Relaxed crystal structures

Y2AgIn2 (P63/mmc), relaxed in r2SCAN:
{"group": "P6_3/mmc", "cell": {"a": 4.839, "c": 12.918}, "sites": [["Y", "4f", "1/3", "2/3", 0.6106], ["Ag", "2c", "1/3", "2/3", 0.25], ["In", "2a", 0, 0, 0], ["In", "2b", 0, 0, 0.25]]}

Y2AgIn2 (Pmc21), relaxed in r2SCAN:
{"group": "Pmc2_1", "cell": {"a": 4.477, "b": 7.531, "c": 7.504}, "sites": [["Y", "2b", 0.5, 0.9253, 0.67], ["Y", "2b", 0.5, 0.5846, 0.3271], ["Ag", "2a", 0, 0.117, 0.8683], ["In", "2a", 0, 0.3772, 0.1274], ["In", "2a", 0, 0.7558, 0.004]]}

Y2AgIn2 (Pmc21), relaxed in r2SCAN:
{"group": "Pmc2_1", "cell": {"a": 4.276, "b": 23.553, "c": 7.373}, "sites": [["Y", "2b", 0.5, 0.0248, 0.203], ["Y", "2b", 0.5, 0.1378, 0.5849], ["Y", "2b", 0.5, 0.2893, 0.7077], ["Y", "2b", 0.5, 0.2608, 0.2067], ["Y", "2b", 0.5, 0.4287, 0.7093], ["Y", "2b", 0.5, 0.4261, 0.205], ["Ag", "2b", 0.5, 0.141, 0.0021], ["Ag", "2a", 0, 0.0464, 0.4978], ["Ag", "2a", 0, 0.2308, 0.4935], ["In", "2a", 0, 0.14, 0.2503], ["In", "2a", 0, 0.0692, 0.8752], ["In", "2a", 0, 0.2094, 0.8849], ["In", "2a", 0, 0.3524, 0.4343], ["In", "2a", 0, 0.3522, 0.9772], ["In", "2a", 0, 0.4995, 0.4567]]}

Y2AgIn2 (C2/m), relaxed in r2SCAN:
{"group": "C2/m", "cell": {"a": 11.364, "b": 4.658, "c": 10.839, "beta": 117.18}, "sites": [["Y", "4i", 0.0129, 0, 0.3387], ["Y", "4i", 0.1821, 0, 0.1043], ["In", "4i", 0.2755, 0, 0.6594], ["Ag", "4i", 0.3631, 0, 0.437], ["In", "4i", 0.4634, 0, 0.1119]]}

Y2AgIn2 (C2/m), relaxed in r2SCAN:
{"group": "C2/m", "cell": {"a": 11.151, "b": 4.662, "c": 10.972, "beta": 116.34}, "sites": [["Y", "4i", 0.0161, 0, 0.3335], ["Y", "4i", 0.1772, 0, 0.1034], ["Ag", "4i", 0.2797, 0, 0.661], ["In", "4i", 0.3563, 0, 0.4311], ["In", "4i", 0.4669, 0, 0.1157]]}

Y2AgIn2 (P21/m), relaxed in r2SCAN:
{"group": "P2_1/m", "cell": {"a": 11.23, "b": 4.656, "c": 10.951, "beta": 116.88}, "sites": [["Y", "2e", 0.7671, 0.75, 0.3346], ["Y", "2e", 0.2637, 0.25, 0.3368], ["Y", "2e", 0.9282, 0.75, 0.1063], ["Y", "2e", 0.4322, 0.25, 0.1027], ["Ag", "2e", 0.0287, 0.75, 0.6587], ["In", "2e", 0.1119, 0.75, 0.4339], ["In", "2e", 0.525, 0.25, 0.6618], ["Ag", "2e", 0.6102, 0.25, 0.4374], ["In", "2e", 0.2111, 0.75, 0.1123], ["In", "2e", 0.7193, 0.25, 0.114]]}

Y2AgIn2 (P21/m), relaxed in r2SCAN:
{"group": "P2_1/m", "cell": {"a": 11.195, "b": 4.675, "c": 39.095, "beta": 94.01}, "sites": [["Y", "2e", 0.8911, 0.75, 0.0276], ["Y", "2e", 0.3912, 0.25, 0.0275], ["Y", "2e", 0.6362, 0.75, 0.0829], ["Y", "2e", 0.1363, 0.25, 0.083], ["Y", "2e", 0.9184, 0.75, 0.1393], ["Y", "2e", 0.4172, 0.25, 0.1385], ["Y", "2e", 0.6647, 0.75, 0.1923], ["Y", "2e", 0.1599, 0.25, 0.1926], ["Y", "2e", 0.9371, 0.75, 0.2502], ["Y", "2e", 0.4432, 0.25, 0.251], ["Y", "2e", 0.1374, 0.75, 0.3305], ["Y", "2e", 0.6408, 0.25, 0.3311], ["Y", "2e", 0.9138, 0.25, 0.3918], ["Y", "2e", 0.4094, 0.75, 0.3909], ["Y", "2e", 0.6127, 0.75, 0.469], ["Y", "2e", 0.1162, 0.25, 0.4704], ["Ag", "2e", 0.7376, 0.25, 0.2514], ["Ag", "2e", 0.1446, 0.25, 0.2752], ["Ag", "2e", 0.4349, 0.75, 0.3087], ["Ag", "2e", 0.8415, 0.75, 0.3324], ["Ag", "2e", 0.2084, 0.25, 0.3889], ["Ag", "2e", 0.6146, 0.25, 0.4129], ["Ag", "2e", 0.9102, 0.75, 0.4476], ["Ag", "2e", 0.3173, 0.75, 0.4722], ["In", "2e", 0.1715, 0.75, 0.0278], ["In", "2e", 0.672, 0.25, 0.0278], ["In", "2e", 0.3559, 0.75, 0.0833], ["In", "2e", 0.8564, 0.25, 0.0834], ["In", "2e", 0.1986, 0.75, 0.1387], ["In", "2e", 0.6974, 0.25, 0.1381], ["In", "2e", 0.3844, 0.75, 0.1945], ["In", "2e", 0.8782, 0.25, 0.195], ["In", "2e", 0.2353, 0.75, 0.2518], ["In", "2e", 0.6456, 0.75, 0.2745], ["In", "2e", 0.933, 0.25, 0.3086], ["In", "2e", 0.3426, 0.25, 0.3315], ["In", "2e", 0.7106, 0.75, 0.3903], ["In", "2e", 0.1221, 0.75, 0.4141], ["In", "2e", 0.4052, 0.25, 0.4475], ["In", "2e", 0.8157, 0.25, 0.4705]]}

Y2AgIn2 (Cm), relaxed in r2SCAN:
{"group": "Cm", "cell": {"a": 11.215, "b": 4.688, "c": 19.516, "beta": 94.98}, "sites": [["Y", "2a", 0, 0, 0], ["Y", "2a", 0.0173, 0, 0.223], ["Y", "2a", 0.045, 0, 0.4416], ["Y", "2a", 0.2735, 0, 0.1189], ["Y", "2a", 0.301, 0, 0.3373], ["Y", "2a", 0.325, 0, 0.5594], ["Y", "2a", 0.5288, 0, 0.7181], ["Y", "2a", 0.7941, 0, 0.8432], ["Ag", "2a", 0.0244, 0, 0.6054], ["Ag", "2a", 0.2321, 0, 0.7264], ["Ag", "2a", 0.4973, 0, 0.8826], ["Ag", "2a", 0.7039, 0, 0.0031], ["In", "2a", 0.0909, 0, 0.8376], ["In", "2a", 0.2931, 0, 0.9546], ["In", "2a", 0.5544, 0, 0.1105], ["In", "2a", 0.5802, 0, 0.3343], ["In", "2a", 0.6201, 0, 0.562], ["In", "2a", 0.7377, 0, 0.2258], ["In", "2a", 0.766, 0, 0.4477], ["In", "2a", 0.8207, 0, 0.6779]]}

YAgIn (Imm2), no spin, relaxed in r2SCAN:
{"group": "Imm2", "cell": {"a": 4.775, "b": 7.192, "c": 8.242}, "sites": [["Y", "2a", 0, 0, 0.535], ["Y", "2b", 0, 0.5, 0.4919], ["In", "4d", 0, 0.216, 0.1793], ["Ag", "4d", 0, 0.2784, 0.8473]]}

YAgIn (Pnma), no spin, relaxed in r2SCAN:
{"group": "Pnma", "cell": {"a": 7.283, "b": 4.749, "c": 8.173}, "sites": [["Y", "4c", 0.0052, 0.25, 0.7194], ["Ag", "4c", 0.2896, 0.25, 0.4163], ["In", "4c", 0.2072, 0.25, 0.0857]]}
